Relaxed structures: RbTaF6

A uniaxial stress strained RbTaF6 along [111]. Positive strain is tensile. Indices refer to the conventional cell of the ordered crystal (Fm-3m). The atoms and the rest of the lattice relaxed, so that the only stress is the imposed one.

RbTaF6 (Fm-3m), relaxed in PBEsol (our DFT code):
{"group": "Fm-3m", "cell": {"a": 9.419}, "sites": [["F", "24e", 0, 0, 0.2974], ["Rb", "4a", 0, 0, 0], ["Ta", "4b", 0, 0, 0.5]]}

RbTaF6 (Fm-3m), relaxed in vdW-DF-C09 (SIESTA):
{"group": "Fm-3m", "cell": {"a": 9.202}, "sites": [["F", "24e", 0, 0, 0.2927], ["Rb", "4a", 0, 0, 0], ["Ta", "4b", 0, 0, 0.5]]}

RbTaF6 (Fm-3m), +1% uniaxial strain along [111], relaxed in r2SCAN (our DFT code):
{"group": "R-3m", "cell": {"a": 6.643, "c": 16.511}, "sites": [["F", "18h", 0.0628, 0.5314, 0.2334], ["Rb", "3a", 0, 0, 0], ["Ta", "3b", 0, 0, 0.5]]}

RbTaF6 (Fm-3m), +1% uniaxial strain along [111], relaxed in PBEsol (our DFT code):
{"group": "R-3m", "cell": {"a": 6.63, "c": 16.477}, "sites": [["F", "18h", 0.062, 0.531, 0.2336], ["Rb", "3a", 0, 0, 0], ["Ta", "3b", 0, 0, 0.5]]}

RbTaF6 (Fm-3m), +1% uniaxial strain along [111], relaxed in vdW-DF-C09 (SIESTA):
{"group": "R-3m", "cell": {"a": 6.473, "c": 16.099}, "sites": [["F", "18h", 0.0554, 0.5277, 0.2351], ["Rb", "3a", 0, 0, 0], ["Ta", "3b", 0, 0, 0.5]]}

RbTaF6 (Fm-3m), +2% uniaxial strain along [111], relaxed in r2SCAN (our DFT code):
{"group": "R-3m", "cell": {"a": 6.61, "c": 16.675}, "sites": [["F", "18h", 0.0615, 0.5308, 0.2328], ["Rb", "3a", 0, 0, 0], ["Ta", "3b", 0, 0, 0.5]]}

RbTaF6 (Fm-3m), +2% uniaxial strain along [111], relaxed in PBEsol (our DFT code):
{"group": "R-3m", "cell": {"a": 6.6, "c": 16.64}, "sites": [["F", "18h", 0.0609, 0.5304, 0.233], ["Rb", "3a", 0, 0, 0], ["Ta", "3b", 0, 0, 0.5]]}

RbTaF6 (Fm-3m), +2% uniaxial strain along [111], relaxed in vdW-DF-C09 (SIESTA):
{"group": "R-3m", "cell": {"a": 6.439, "c": 16.259}, "sites": [["F", "18h", 0.054, 0.527, 0.2344], ["Rb", "3a", 0, 0, 0], ["Ta", "3b", 0, 0, 0.5]]}

RbTaF6 (Fm-3m), +3% uniaxial strain along [111], relaxed in r2SCAN (our DFT code):
{"group": "R-3m", "cell": {"a": 6.578, "c": 16.838}, "sites": [["F", "18h", 0.0603, 0.5301, 0.2322], ["Rb", "3a", 0, 0, 0], ["Ta", "3b", 0, 0, 0.5]]}

RbTaF6 (Fm-3m), +3% uniaxial strain along [111], relaxed in PBEsol (our DFT code):
{"group": "R-3m", "cell": {"a": 6.569, "c": 16.804}, "sites": [["F", "18h", 0.0597, 0.5298, 0.2324], ["Rb", "3a", 0, 0, 0], ["Ta", "3b", 0, 0, 0.5]]}

RbTaF6 (Fm-3m), +3% uniaxial strain along [111], relaxed in vdW-DF-C09 (SIESTA):
{"group": "R-3m", "cell": {"a": 6.403, "c": 16.418}, "sites": [["F", "18h", 0.0525, 0.5263, 0.2338], ["Rb", "3a", 0, 0, 0], ["Ta", "3b", 0, 0, 0.5]]}

RbTaF6 (Fm-3m), +3% uniaxial strain along [111], other dimensions held, relaxed in r2SCAN (our DFT code):
{"group": "R-3m", "cell": {"a": 6.674, "c": 16.838}, "sites": [["F", "18h", 0.0639, 0.532, 0.2322], ["Rb", "3a", 0, 0, 0], ["Ta", "3b", 0, 0, 0.5]]}

RbTaF6 (Fm-3m), +3% uniaxial strain along [111], other dimensions held, relaxed in PBEsol (our DFT code):
{"group": "R-3m", "cell": {"a": 6.66, "c": 16.804}, "sites": [["F", "18h", 0.0632, 0.5316, 0.2324], ["Rb", "3a", 0, 0, 0], ["Ta", "3b", 0, 0, 0.5]]}

RbTaF6 (Fm-3m), +3% uniaxial strain along [111], other dimensions held, relaxed in vdW-DF-C09 (SIESTA):
{"group": "R-3m", "cell": {"a": 6.507, "c": 16.418}, "sites": [["F", "18h", 0.0567, 0.5283, 0.2339], ["Rb", "3a", 0, 0, 0], ["Ta", "3b", 0, 0, 0.5]]}
